Relaxed structures from a DFT study of a vacancy of B beside an adatom of H in free-standing monolayer h-BN

They can include metastable forms and reference structures, such as a clean host or a free molecule. Learned potentials proposed many of the starting structures, and made any amorphous part.

A slab (B80HN81, charge -1, net moment 1 μB), relaxed in HSE06:
162
Lattice="22.4557 0 0 -11.2278 19.4472 0 0 0 16" pbc="T T F"
B 4.998 0.004 7.746
B 7.49 0.001 7.727
B 9.981 0 7.746
N 5.011 1.448 7.726
N 7.497 1.443 7.728
B 3.754 2.168 7.739
B 6.246 2.164 7.725
N 3.759 3.615 7.726
N 6.25 3.608 7.728
B 2.503 4.326 7.745
B 4.997 4.327 7.725
N 2.502 5.773 7.734
N 4.999 5.771 7.73
B 3.746 6.486 7.729
N 1.247 7.925 7.738
N 3.745 7.928 7.73
B 2.494 8.641 7.728
N -0.003 10.082 7.737
N 2.492 10.083 7.724
B 1.243 10.801 7.724
B 3.739 10.801 7.741
N -1.252 12.242 7.736
N 1.241 12.241 7.718
N 3.735 12.24 7.748
B -0.005 12.962 7.721
B 2.488 12.96 7.733
N -2.498 14.403 7.736
N -0.006 14.402 7.717
N 2.485 14.4 7.742
B -1.253 15.124 7.722
B 1.24 15.122 7.732
N -3.741 16.565 7.737
N -1.25 16.563 7.721
N 1.24 16.562 7.744
B -2.497 17.286 7.725
B -0.005 17.284 7.737
N -4.977 18.728 7.733
N -2.49 18.726 7.726
B 2.497 0.015 7.816
B 12.472 -0.002 7.791
N 9.986 1.441 7.764
N 12.476 1.44 7.817
N 2.53 1.46 7.775
B 1.262 2.155 7.815
B 8.738 2.163 7.752
B 11.231 2.161 7.801
N 1.266 3.619 7.784
N 8.741 3.605 7.769
N 11.233 3.603 7.824
B 0.008 4.31 7.816
B 7.491 4.325 7.755
B 9.986 4.324 7.807
N 0.003 5.763 7.787
N 7.493 5.768 7.771
N 9.986 5.765 7.827
B -1.243 6.475 7.81
B 1.249 6.479 7.751
B 6.242 6.486 7.755
B 8.737 6.486 7.808
N -3.741 7.92 7.847
N -1.248 7.921 7.787
N 6.241 7.927 7.768
N 8.737 7.927 7.827
B -2.494 8.639 7.808
B -0.001 8.639 7.753
B 4.991 8.644 7.75
B 7.487 8.646 7.806
N -4.99 10.084 7.847
N -2.497 10.082 7.787
N 4.988 10.083 7.759
N 7.485 10.085 7.823
B -3.744 10.803 7.807
B -1.251 10.801 7.752
B 6.235 10.802 7.798
N -6.24 12.248 7.85
N -3.745 12.244 7.788
N 6.229 12.239 7.815
B -4.993 12.968 7.809
B -2.499 12.964 7.752
B 4.982 12.959 7.789
N -4.992 14.406 7.789
N 4.976 14.396 7.811
B -6.242 15.133 7.813
B -3.747 15.126 7.753
B 3.732 15.12 7.786
N -6.235 16.568 7.789
N 3.728 16.558 7.809
B -7.491 17.299 7.818
B -4.992 17.289 7.751
B 2.486 17.282 7.785
N -7.46 18.734 7.785
N -0.001 18.725 7.753
N 2.486 18.723 7.809
N 14.968 1.437 7.882
N 0.044 1.496 7.892
B -1.211 2.116 7.935
B 13.726 2.159 7.858
B 16.223 2.154 7.92
N -1.239 3.592 7.879
N 13.726 3.601 7.876
N 16.221 3.598 7.916
N 18.719 3.592 7.924
B -2.479 4.304 7.889
B 12.481 4.322 7.858
B 14.978 4.318 7.898
B 17.477 4.311 7.913
N -2.49 5.756 7.856
N 12.48 5.764 7.872
N 14.975 5.761 7.899
N 17.47 5.757 7.896
B -3.735 6.474 7.868
B 11.233 6.485 7.858
B 13.729 6.483 7.89
B 16.226 6.478 7.896
N 11.232 7.926 7.873
N 13.726 7.925 7.894
N 16.221 7.922 7.888
B -4.987 8.641 7.862
B 9.983 8.648 7.861
B 12.479 8.648 7.891
B 14.974 8.645 7.892
N 9.981 10.087 7.881
N 12.477 10.088 7.902
N 14.971 10.087 7.889
B -6.238 10.808 7.864
B 8.732 10.808 7.865
B 11.229 10.812 7.903
B 13.723 10.813 7.899
N 8.728 12.244 7.889
N 11.226 12.249 7.922
N 13.721 12.251 7.9
B -7.489 12.976 7.872
B 7.477 12.959 7.867
B 9.977 12.973 7.927
B 12.472 12.981 7.919
N -7.488 14.413 7.86
N 7.467 14.392 7.9
N 12.47 14.415 7.93
B -8.74 15.148 7.894
B 6.224 15.116 7.876
N -8.736 16.578 7.883
N 6.212 16.551 7.915
B -10.001 17.341 7.938
B 4.975 17.279 7.873
N -9.91 18.737 7.894
N 4.969 18.718 7.894
B 3.734 19.443 7.861
N 17.461 1.433 7.959
N 19.961 1.421 8.023
B 18.729 2.143 7.97
N 9.972 14.405 7.966
B 8.715 15.115 7.964
B 11.22 15.149 7.976
N 8.696 16.538 8.029
N 11.211 16.576 8.028
B 7.461 17.273 7.998
N 7.442 18.709 8.027
B 6.22 19.437 7.959
B 9.943 17.271 8.121
B 8.7 19.422 8.119
N 9.866 18.661 8.283
H 10.748 19.171 8.267

A slab (B80HN81, charge -2), relaxed in r2SCAN+rVV10:
162
Lattice="22.4948 0 0 -11.2474 19.4811 0 0 0 16" pbc="T T F"
N -9.93 18.744 7.41
B -9.969 17.386 7.59
B 11.252 15.187 7.731
N 11.25 16.603 7.668
N 8.747 12.266 7.846
N 11.248 12.266 7.821
B 10 13.002 7.815
B 12.499 13.004 7.814
N 9.996 14.432 7.785
N 12.501 14.43 7.759
B -8.741 15.166 7.807
B 8.747 15.16 7.836
N -8.726 16.579 7.776
B 10.002 17.331 7.827
B -8.799 19.455 7.755
N 8.747 7.936 7.949
B 4.996 8.658 7.948
B 7.496 8.658 7.931
B 9.997 8.661 7.934
N 4.998 10.103 7.928
N 7.498 10.101 7.899
N 9.998 10.101 7.888
N 12.498 10.101 7.911
B 3.749 10.824 7.945
B 6.248 10.824 7.906
B 8.748 10.828 7.876
B 11.248 10.831 7.872
B 13.748 10.83 7.914
N -6.243 12.263 7.948
N 3.748 12.267 7.947
N 6.246 12.264 7.896
N 13.75 12.265 7.87
B -7.495 12.992 7.898
B 4.999 12.989 7.93
B 7.498 12.991 7.869
N -7.487 14.422 7.881
N 7.491 14.426 7.874
B -6.245 15.154 7.928
B 6.249 15.155 7.937
N -6.233 16.586 7.931
N 8.735 16.584 7.873
B -7.499 17.321 7.86
N -7.479 18.753 7.893
N 2.485 1.434 8.008
N 4.997 1.439 7.984
N 7.498 1.44 8.037
B 3.708 2.14 8.013
B 6.229 2.155 8.014
N 3.745 3.607 8.047
N 6.246 3.606 8.019
N 8.747 3.606 8.043
B 4.981 4.317 8.022
B 7.487 4.323 8.02
B 9.993 4.326 8.049
N 2.5 5.784 8.024
N 4.997 5.773 8
N 7.497 5.771 7.997
N 9.997 5.772 8.018
B 1.248 6.494 8.039
B 3.743 6.491 7.996
B 6.241 6.489 7.981
B 8.743 6.491 7.988
B 11.247 6.493 8.016
N -1.249 7.947 8.048
N 1.251 7.947 8.006
N 3.749 7.943 7.97
N 6.248 7.937 7.95
N 11.247 7.937 7.969
N 13.747 7.937 8.011
B -4.996 8.659 8.043
B -2.497 8.66 8.045
B 0.001 8.66 8.017
B 2.498 8.659 7.978
B 12.498 8.661 7.963
B 14.999 8.66 8.009
N -4.996 10.102 8.008
N -2.497 10.106 8.02
N 0.001 10.107 8
N 2.5 10.106 7.964
N 14.998 10.101 7.964
B -6.246 10.825 7.973
B -3.747 10.824 8.008
B -1.248 10.824 8.009
B 1.251 10.824 7.982
N -3.744 12.265 7.997
N -1.246 12.267 8.008
N 1.251 12.268 7.987
B -4.996 12.989 7.972
B -2.497 12.988 8.008
B 0.002 12.988 8.007
B 2.5 12.988 7.978
N -4.989 14.425 7.971
N -2.493 14.428 8.018
N 0.003 14.43 8.026
N 2.499 14.43 8.002
N 4.995 14.428 7.952
B -3.747 15.151 8.004
B -1.248 15.151 8.035
B 1.251 15.152 8.031
B 3.75 15.152 7.999
N -3.739 16.59 8.019
N 3.745 16.592 8.044
N 6.241 16.59 7.993
B -4.999 17.314 7.988
B -2.499 17.314 8.048
B 7.505 17.32 7.992
N 9.934 18.723 7.99
N -4.988 18.754 8.006
H 10.837 19.246 7.992
B -6.261 19.471 7.969
B -3.754 19.476 8.037
N 9.998 1.441 8.082
N 12.497 1.442 8.121
B 8.74 2.16 8.056
B 11.246 2.162 8.098
B 13.752 2.162 8.14
N 1.254 3.627 8.128
N 11.247 3.607 8.083
N 13.747 3.607 8.131
B 2.485 4.322 8.058
B 12.499 4.327 8.092
B 15.004 4.325 8.144
N -2.5 5.786 8.134
N 0.001 5.79 8.092
N 12.497 5.772 8.059
N 14.997 5.773 8.107
N 17.497 5.775 8.142
B -3.743 6.494 8.116
B -1.246 6.495 8.092
B 13.75 6.493 8.06
B 16.253 6.491 8.102
N -3.749 7.943 8.068
N 16.247 7.938 8.053
N -1.245 16.592 8.056
N 1.25 16.593 8.062
B 0.001 17.315 8.072
B 2.501 17.315 8.074
B 5.002 17.316 8.054
N -2.494 18.756 8.06
N 0.001 18.758 8.093
N 2.497 18.757 8.11
N 4.991 18.755 8.119
N 7.482 18.753 8.112
B -1.251 19.479 8.08
B 1.251 19.479 8.11
B 3.753 19.478 8.133
N 14.997 1.441 8.16
N 17.497 1.44 8.21
B 16.26 2.159 8.188
N -1.252 3.634 8.235
N 16.247 3.607 8.187
N 18.748 3.611 8.245
B -2.484 4.328 8.203
B 0.004 4.326 8.158
B 17.511 4.322 8.194
B 6.255 19.476 8.154
B 8.763 19.477 8.158
N 20.003 1.44 8.325
B 1.201 2.132 8.257
B 18.778 2.15 8.266
B -1.176 2.152 8.411
N 0.018 1.505 8.59

A slab (B80HN81, charge -2), relaxed in HSE06:
162
Lattice="22.4557 0 0 -11.2278 19.4472 0 0 0 16" pbc="T T F"
N -9.918 18.71 7.417
B -9.954 17.353 7.584
N 12.478 14.404 7.749
B 11.231 15.16 7.736
N -8.71 16.548 7.742
N 11.228 16.572 7.675
B -8.784 19.421 7.742
N 11.228 12.245 7.831
B 9.982 12.979 7.837
B 12.476 12.98 7.808
N -7.473 14.396 7.843
N 9.978 14.406 7.805
B -8.726 15.138 7.778
B -7.486 17.29 7.814
B 9.983 17.3 7.842
B 9.979 8.645 7.945
N 7.484 10.084 7.945
N 9.98 10.084 7.909
N 12.476 10.084 7.909
B 8.733 10.809 7.911
B 11.228 10.812 7.881
B 13.724 10.81 7.905
N -6.232 12.241 7.924
N 8.731 12.245 7.884
N 13.726 12.243 7.855
B -7.482 12.969 7.872
B -4.987 12.966 7.945
B 7.484 12.968 7.913
N -4.98 14.4 7.928
N 7.477 14.4 7.911
B -6.234 15.127 7.88
B 8.731 15.132 7.863
N -6.221 16.557 7.874
N 8.718 16.554 7.895
B -4.99 17.284 7.927
N -7.465 18.72 7.851
N -4.979 18.721 7.946
B -6.25 19.438 7.923
N 2.48 1.431 8.004
N 4.987 1.437 7.953
N 7.485 1.438 7.982
N 9.98 1.439 8.017
B 3.7 2.136 8.005
B 6.218 2.151 7.978
B 8.724 2.156 8
B 11.226 2.158 8.038
N 6.235 3.599 8.002
N 8.731 3.6 8
N 11.227 3.6 8.031
B 4.972 4.309 8.03
B 7.474 4.315 7.999
B 9.976 4.318 8.008
N 4.988 5.763 8.027
N 7.483 5.761 7.997
N 9.979 5.761 7.995
N 12.475 5.762 8.028
B 3.736 6.48 8.042
B 6.229 6.477 8.004
B 8.728 6.48 7.985
B 11.227 6.482 7.995
B 13.726 6.481 8.039
N 3.743 7.929 8.028
N 6.237 7.923 7.991
N 8.732 7.923 7.964
N 11.228 7.923 7.963
N 13.723 7.923 7.998
B 2.494 8.645 8.04
B 4.988 8.643 8.003
B 7.482 8.643 7.966
B 12.476 8.646 7.956
B 14.973 8.645 8.002
N -4.988 10.085 8.009
N -2.493 10.088 8.042
N 0.001 10.09 8.045
N 2.496 10.089 8.025
N 4.989 10.085 7.99
N 14.972 10.083 7.954
B -6.235 10.806 7.962
B -3.74 10.805 8.012
B -1.246 10.806 8.035
B 1.248 10.806 8.03
B 3.742 10.805 8.004
B 6.237 10.805 7.961
N -3.738 12.244 7.984
N -1.245 12.246 8.016
N 1.248 12.247 8.02
N 3.741 12.245 7.998
N 6.235 12.243 7.95
B -2.493 12.965 7.995
B 0.001 12.965 8.018
B 2.496 12.965 8.012
B 4.99 12.966 7.978
N -2.489 14.403 7.986
N 0.002 14.405 8.016
N 2.494 14.404 8.019
N 4.985 14.403 7.988
B -3.74 15.125 7.957
B -1.246 15.125 8.003
B 1.249 15.126 8.024
B 3.743 15.126 8.017
B 6.238 15.128 7.969
N -3.733 16.561 7.959
N -1.243 16.564 8.007
N 1.247 16.564 8.035
N 3.738 16.563 8.045
N 6.229 16.561 8.014
B -2.494 17.285 7.987
B 0.001 17.285 8.026
B 7.49 17.289 8.012
N -2.49 18.724 7.993
N 0.001 18.725 8.034
N 9.914 18.689 8.004
H 10.816 19.212 8.002
B -3.747 19.443 7.974
B -1.249 19.445 8.015
B 12.476 -0.002 8.059
N 12.475 1.439 8.065
N 14.97 1.439 8.13
B 13.727 2.158 8.097
N 3.738 3.6 8.059
N 13.723 3.601 8.092
B 2.481 4.315 8.092
B 12.477 4.319 8.05
B 14.978 4.318 8.121
N 0.001 5.781 8.147
N 2.496 5.775 8.073
N 14.971 5.762 8.091
B -3.737 6.483 8.143
B -1.244 6.485 8.142
B 1.246 6.484 8.096
B 16.224 6.48 8.101
N -3.743 7.93 8.093
N -1.247 7.934 8.097
N 1.248 7.934 8.068
N 16.219 7.924 8.053
B -4.987 8.644 8.053
B -2.493 8.645 8.078
B 0.001 8.646 8.071
B 2.496 17.285 8.053
B 4.992 17.285 8.06
N 2.492 18.725 8.075
N 4.981 18.723 8.113
N 7.467 18.72 8.126
B 3.745 19.445 8.108
N 17.465 1.438 8.21
B 16.231 2.155 8.175
N 1.252 3.622 8.162
N 16.218 3.601 8.176
B -2.481 4.321 8.237
B 0.003 4.319 8.202
B 17.479 4.315 8.202
N -2.497 5.777 8.175
N 17.466 5.765 8.155
B 6.242 19.443 8.157
B 8.745 19.442 8.171
N 19.966 1.438 8.336
B 1.199 2.128 8.264
B 18.744 2.147 8.276
N -1.252 3.629 8.271
N 18.713 3.605 8.264
B -1.177 2.15 8.423
N 0.016 1.5 8.583

A slab (B80HN81, net moment 2 μB), relaxed in HSE06:
162
Lattice="22.4557 0 0 -11.2278 19.4472 0 0 0 16" pbc="T T F"
H 10.758 19.177 7.618
N -0.002 1.651 7.671
N -9.798 18.62 7.665
N 9.9 18.681 7.829
B 21.17 2.187 7.921
B 12.479 17.24 7.916
B 2.53 0.01 7.952
N 2.5 1.443 8.049
N 19.947 1.441 7.998
B 1.274 2.186 7.954
N -1.261 3.629 8.048
N -8.715 16.54 8.043
N 11.221 16.554 7.994
B 9.962 17.27 7.972
B 8.709 19.44 7.974
B 18.705 2.162 8.118
N 1.254 3.626 8.084
B -0.004 4.337 8.105
B 19.946 4.336 8.138
B 11.225 15.118 8.113
B 13.728 15.106 8.132
N 8.72 16.553 8.119
B -7.474 17.275 8.101
N -7.46 18.72 8.081
N 7.467 18.722 8.121
B 5.004 -0.001 8.187
N 4.993 1.44 8.221
N 17.459 1.441 8.192
B 3.747 2.163 8.173
N 3.744 3.603 8.222
N 18.706 3.605 8.156
B 2.502 4.334 8.189
B 17.46 4.323 8.229
N -2.502 5.772 8.214
N -0.002 5.771 8.206
B -1.252 6.489 8.237
B 9.978 12.962 8.25
B 12.474 12.959 8.224
N -7.48 14.395 8.21
N 9.978 14.4 8.187
N 12.475 14.397 8.151
B -6.234 15.118 8.233
B 8.727 15.118 8.195
N -6.231 16.559 8.202
B 7.476 17.281 8.161
B 6.228 19.445 8.198
B 7.49 -0.001 8.31
B 14.967 -0.001 8.311
N 7.485 1.44 8.32
N 14.967 1.44 8.304
B 6.239 2.161 8.288
B 8.733 2.16 8.349
B 13.721 2.16 8.332
B 16.214 2.16 8.255
N 6.237 3.601 8.313
N 13.72 3.601 8.33
N 16.214 3.602 8.263
B 4.991 4.322 8.288
B 7.485 4.321 8.344
B 12.473 4.321 8.347
B 14.967 4.321 8.303
N 2.496 5.77 8.259
N 4.99 5.762 8.32
N 12.473 5.761 8.345
N 14.967 5.762 8.311
N 17.461 5.763 8.262
B 1.247 6.488 8.26
B 3.744 6.486 8.311
B 6.237 6.482 8.348
B 13.72 6.481 8.329
B 16.214 6.482 8.296
B 18.707 6.487 8.259
N -3.746 7.926 8.298
N -1.25 7.926 8.294
N 1.246 7.926 8.314
N 3.742 7.925 8.345
N 11.226 7.921 8.343
N 13.721 7.921 8.326
N 16.215 7.922 8.31
B -2.498 8.645 8.31
B -0.002 8.645 8.321
B 2.494 8.645 8.344
B 9.979 8.642 8.345
B 12.473 8.641 8.327
B 14.968 8.642 8.316
B 17.462 8.643 8.311
N -4.992 10.083 8.322
N -2.497 10.084 8.337
N 9.979 10.082 8.326
N 12.473 10.081 8.307
N 14.969 10.081 8.308
B -3.744 10.803 8.333
B 8.731 10.802 8.328
B 11.226 10.801 8.299
B 13.721 10.801 8.292
B 16.217 10.801 8.31
N -6.237 12.24 8.295
N -3.743 12.243 8.336
N 6.236 12.242 8.346
N 8.731 12.242 8.299
N 11.226 12.24 8.258
N 13.722 12.24 8.257
B -4.99 12.961 8.308
B 7.483 12.962 8.307
B 14.972 12.957 8.255
N -4.988 14.401 8.291
N 4.987 14.403 8.34
N 7.481 14.4 8.271
B -3.741 15.122 8.319
B 6.234 15.123 8.289
N -3.74 16.563 8.312
N 3.739 16.564 8.341
N 6.231 16.562 8.254
B -4.985 17.282 8.257
B -2.494 17.284 8.344
B 4.986 17.284 8.291
N -4.983 18.724 8.257
N -2.493 18.725 8.345
N 2.492 18.726 8.35
N 4.984 18.725 8.274
B 9.981 -0.001 8.362
B 12.474 -0.001 8.362
N 9.979 1.44 8.363
N 12.474 1.44 8.357
B 11.227 2.16 8.363
N 8.732 3.6 8.357
N 11.226 3.6 8.361
B 9.979 4.321 8.362
N 7.484 5.761 8.356
N 9.979 5.761 8.362
B 8.732 6.482 8.361
B 11.226 6.481 8.352
N 6.237 7.922 8.361
N 8.731 7.922 8.359
B 4.99 8.644 8.361
B 7.484 8.642 8.36
N -0.001 10.085 8.354
N 2.494 10.084 8.368
N 4.989 10.083 8.37
N 7.484 10.082 8.353
B -1.249 10.804 8.354
B 1.246 10.804 8.369
B 3.742 10.804 8.373
B 6.237 10.803 8.359
N -1.248 12.244 8.367
N 1.246 12.244 8.382
N 3.741 12.244 8.376
B -2.496 12.963 8.353
B -0.001 12.964 8.379
B 2.494 12.964 8.381
B 4.988 12.963 8.356
N -2.495 14.403 8.353
N -0.001 14.404 8.382
N 2.493 14.404 8.378
B -1.248 15.124 8.369
B 1.246 15.125 8.381
B 3.741 15.124 8.354
N -1.248 16.564 8.369
N 1.246 16.565 8.378
B 0 17.285 8.375
B 2.493 17.285 8.358
N -0.001 18.726 8.372

A slab (B80HN81, charge -1, net moment 1 μB), relaxed in HSE06:
162
Lattice="22.4557 0 0 -11.2278 19.4472 0 0 0 16" pbc="T T F"
N 9.863 18.659 7.732
H 10.746 19.168 7.734
B 9.942 17.27 7.903
B 8.7 19.422 7.903
N 19.96 1.421 7.993
N 8.696 16.538 8.009
N 11.211 16.575 7.994
B 7.462 17.273 8.038
N 7.442 18.709 8.008
B 2.499 0.016 8.146
N 17.461 1.433 8.09
N 0.045 1.497 8.082
B -1.211 2.116 8.06
B 18.73 2.142 8.065
B 1.264 2.156 8.146
B 16.224 2.154 8.144
N -1.238 3.593 8.116
N 18.719 3.592 8.115
B -2.479 4.304 8.129
B 17.478 4.311 8.147
B 9.978 12.974 8.145
B 12.473 12.981 8.148
N 7.468 14.392 8.149
N 9.972 14.405 8.091
N 12.47 14.416 8.116
B -8.739 15.148 8.13
B 8.716 15.116 8.085
B 11.221 15.149 8.066
N -8.735 16.579 8.117
N 6.212 16.551 8.121
B -10 17.341 8.061
N -9.909 18.738 8.082
N 4.97 18.718 8.148
B 6.221 19.437 8.084
B 5 0.005 8.216
B 12.473 -0.001 8.243
N 5.012 1.448 8.233
N 12.477 1.44 8.239
N 14.969 1.438 8.182
N 2.532 1.462 8.177
B 3.756 2.168 8.216
B 13.727 2.159 8.212
N 1.267 3.62 8.177
N 3.76 3.616 8.233
N 11.234 3.603 8.25
N 13.728 3.601 8.211
N 16.222 3.598 8.159
B 0.009 4.31 8.162
B 2.504 4.327 8.216
B 12.482 4.322 8.23
B 14.979 4.318 8.189
N -2.489 5.756 8.164
N 0.005 5.763 8.193
N 2.504 5.773 8.235
N 12.481 5.764 8.227
N 14.976 5.761 8.195
N 17.471 5.757 8.169
B -3.734 6.474 8.174
B -1.242 6.475 8.188
B 1.25 6.48 8.223
B 11.234 6.486 8.237
B 13.73 6.484 8.21
B 16.226 6.479 8.186
N -3.74 7.92 8.193
N -1.247 7.922 8.21
N 1.248 7.925 8.24
N 11.233 7.927 8.227
N 13.727 7.925 8.207
N 16.221 7.922 8.193
B -4.986 8.641 8.196
B -2.493 8.639 8.208
B 0 8.64 8.232
B 9.985 8.649 8.231
B 12.48 8.649 8.211
B 14.975 8.646 8.198
N -4.99 10.084 8.202
N -2.496 10.082 8.221
N -0.002 10.083 8.244
N 7.486 10.086 8.24
N 9.983 10.088 8.212
N 12.478 10.089 8.196
N 14.972 10.087 8.193
B -6.237 10.808 8.196
B -3.743 10.804 8.215
B -1.25 10.801 8.237
B 6.236 10.802 8.244
B 8.734 10.808 8.213
B 11.23 10.813 8.19
B 13.724 10.813 8.186
N -6.239 12.248 8.193
N -3.744 12.244 8.221
N -1.251 12.242 8.246
N 6.23 12.239 8.226
N 8.729 12.244 8.183
N 11.227 12.25 8.16
N 13.722 12.252 8.17
B -7.488 12.977 8.175
B -4.992 12.968 8.208
B -2.498 12.964 8.237
B 4.983 12.959 8.233
B 7.478 12.96 8.188
N -7.487 14.413 8.164
N -4.991 14.407 8.211
N -2.497 14.404 8.244
N 4.976 14.396 8.211
B -6.241 15.134 8.189
B -3.746 15.127 8.232
B 3.733 15.12 8.226
B 6.224 15.117 8.16
N -6.234 16.569 8.194
N -3.74 16.565 8.24
N 3.728 16.558 8.211
B -7.49 17.3 8.162
B -4.991 17.289 8.223
B 2.487 17.282 8.232
B 4.976 17.279 8.16
N -7.459 18.734 8.177
N -4.976 18.728 8.235
N 2.487 18.723 8.225
B 3.735 19.443 8.186
B 7.491 0.002 8.254
B 9.982 0 8.264
N 7.498 1.444 8.262
N 9.987 1.442 8.265
B 6.247 2.165 8.254
B 8.739 2.163 8.266
B 11.233 2.162 8.253
N 6.251 3.609 8.263
N 8.742 3.605 8.268
B 4.998 4.327 8.254
B 7.492 4.326 8.268
B 9.987 4.324 8.258
N 4.999 5.771 8.263
N 7.494 5.768 8.268
N 9.988 5.766 8.254
B 3.747 6.486 8.255
B 6.243 6.487 8.267
B 8.739 6.487 8.259
N 3.746 7.928 8.262
N 6.242 7.928 8.265
N 8.738 7.927 8.25
B 2.494 8.642 8.256
B 4.991 8.644 8.264
B 7.489 8.647 8.253
N 2.492 10.083 8.262
N 4.988 10.084 8.261
B 1.244 10.801 8.257
B 3.739 10.801 8.261
N 1.242 12.241 8.261
N 3.735 12.24 8.255
B -0.005 12.962 8.257
B 2.489 12.961 8.257
N -0.005 14.402 8.261
N 2.485 14.4 8.252
B -1.252 15.124 8.256
B 1.241 15.122 8.257
N -1.249 16.564 8.261
N 1.24 16.562 8.255
B -2.497 17.286 8.255
B -0.004 17.285 8.26
N -2.489 18.727 8.262
N -0.001 18.725 8.26

A slab (B80HN81, charge -2), relaxed in HSE06:
162
Lattice="22.4557 0 0 -11.2278 19.4472 0 0 0 16" pbc="T T F"
N -9.909 18.711 7.423
N 11.23 16.572 7.639
B -9.95 17.353 7.584
N 12.479 14.403 7.738
B 11.231 15.159 7.704
B 11.227 10.811 7.847
N 8.729 12.244 7.837
N 11.227 12.244 7.795
N 13.725 12.243 7.849
B 9.981 12.978 7.793
B 12.476 12.979 7.79
N 9.977 14.406 7.758
B -8.726 15.137 7.796
B 8.73 15.131 7.811
N -8.71 16.548 7.77
N 8.716 16.553 7.836
B 9.981 17.299 7.782
B -8.781 19.421 7.776
N 11.226 7.921 7.946
B 9.977 8.644 7.924
B 12.475 8.645 7.933
N 7.483 10.083 7.918
N 9.978 10.083 7.873
N 12.475 10.082 7.88
N 14.971 10.082 7.941
B 6.235 10.804 7.939
B 8.731 10.808 7.874
B 13.723 10.809 7.888
N 6.233 12.242 7.921
B -7.483 12.968 7.891
B 7.483 12.967 7.871
N -7.475 14.396 7.879
N 7.475 14.399 7.865
B -6.236 15.126 7.944
B 6.236 15.127 7.937
B -7.487 17.289 7.872
N -7.466 18.719 7.914
N 9.912 18.691 7.923
H 10.821 19.201 7.93
N 2.479 1.431 8.036
N 4.986 1.436 8.027
N 7.482 5.761 8.03
N 9.978 5.76 8.017
N 12.474 5.761 8.031
B 6.228 6.477 8.028
B 8.726 6.479 8.001
B 11.225 6.481 7.998
B 13.724 6.48 8.026
N 3.742 7.928 8.04
N 6.235 7.923 7.995
N 8.73 7.922 7.957
N 13.722 7.922 7.976
N 16.217 7.923 8.03
B -4.989 8.643 8.039
B 4.986 8.642 8.005
B 7.481 8.642 7.955
B 14.971 8.643 7.981
N -4.99 10.084 8.013
N 2.494 10.088 8.04
N 4.988 10.085 7.983
B -6.237 10.805 7.967
B -3.742 10.804 8.036
B 3.741 10.804 8.009
N -6.234 12.24 7.95
N -3.74 12.243 8.034
N 3.74 12.245 8.006
B -4.989 12.965 7.995
B 2.494 12.965 8.042
B 4.989 12.965 7.966
N -4.983 14.399 8.001
N 4.984 14.402 7.977
B -3.743 15.124 8.05
B 3.742 15.125 8.033
N -6.224 16.556 7.953
N 6.228 16.56 7.979
B -4.992 17.283 8.025
B 4.991 17.284 8.05
B 7.489 17.289 7.959
N -4.981 18.72 8.048
B -6.252 19.436 8.004
N 7.483 1.437 8.08
N 9.978 1.438 8.109
N 12.473 1.438 8.123
N 14.968 1.438 8.137
B 3.699 2.135 8.055
B 6.217 2.15 8.059
B 8.723 2.155 8.088
B 11.224 2.157 8.106
B 13.726 2.157 8.124
N 3.737 3.6 8.101
N 6.233 3.599 8.067
N 8.729 3.599 8.068
N 11.225 3.599 8.08
N 13.721 3.6 8.105
B 2.48 4.315 8.113
B 4.971 4.309 8.077
B 7.472 4.314 8.056
B 9.974 4.317 8.056
B 12.475 4.318 8.073
B 14.976 4.317 8.11
N -2.499 5.776 8.143
N -0.001 5.78 8.137
N 2.495 5.774 8.089
N 4.987 5.762 8.059
N 14.969 5.761 8.072
N 17.464 5.764 8.12
B -3.739 6.482 8.113
B -1.246 6.484 8.125
B 1.245 6.483 8.1
B 3.735 6.48 8.062
B 16.223 6.479 8.074
N -3.744 7.929 8.076
N -1.249 7.933 8.093
N 1.247 7.934 8.077
B -2.494 8.644 8.077
B 0 8.645 8.08
B 2.493 8.644 8.051
N -2.495 10.088 8.061
N 0 10.09 8.07
B -1.248 10.805 8.069
B 1.247 10.805 8.058
N -1.246 12.245 8.074
N 1.247 12.246 8.062
B -2.495 12.964 8.062
B 0 12.965 8.078
N -2.491 14.402 8.076
N 0.001 14.404 8.094
N 2.492 14.403 8.058
B -1.248 15.124 8.097
B 1.247 15.124 8.09
N -3.735 16.56 8.067
N -1.245 16.562 8.114
N 1.246 16.563 8.11
N 3.737 16.562 8.064
B -2.497 17.283 8.099
B -0.001 17.284 8.12
B 2.495 17.284 8.101
N -2.492 18.723 8.107
N -0.001 18.724 8.128
N 2.49 18.724 8.121
N 4.98 18.722 8.1
N 7.466 18.72 8.068
B -3.75 19.441 8.081
B -1.251 19.444 8.118
B 1.246 19.444 8.127
B 3.744 19.444 8.122
B 6.241 19.442 8.119
B 8.744 19.444 8.104
N 17.464 1.437 8.17
B 18.742 2.146 8.228
B 16.229 2.154 8.155
N -1.254 3.628 8.238
N 1.25 3.621 8.167
N 16.217 3.6 8.151
N 18.712 3.604 8.218
B -2.483 4.32 8.198
B 0.001 4.318 8.188
B 17.478 4.314 8.165
N 19.964 1.437 8.281
B 1.195 2.128 8.274
B -1.181 2.148 8.391
N 0.008 1.5 8.577
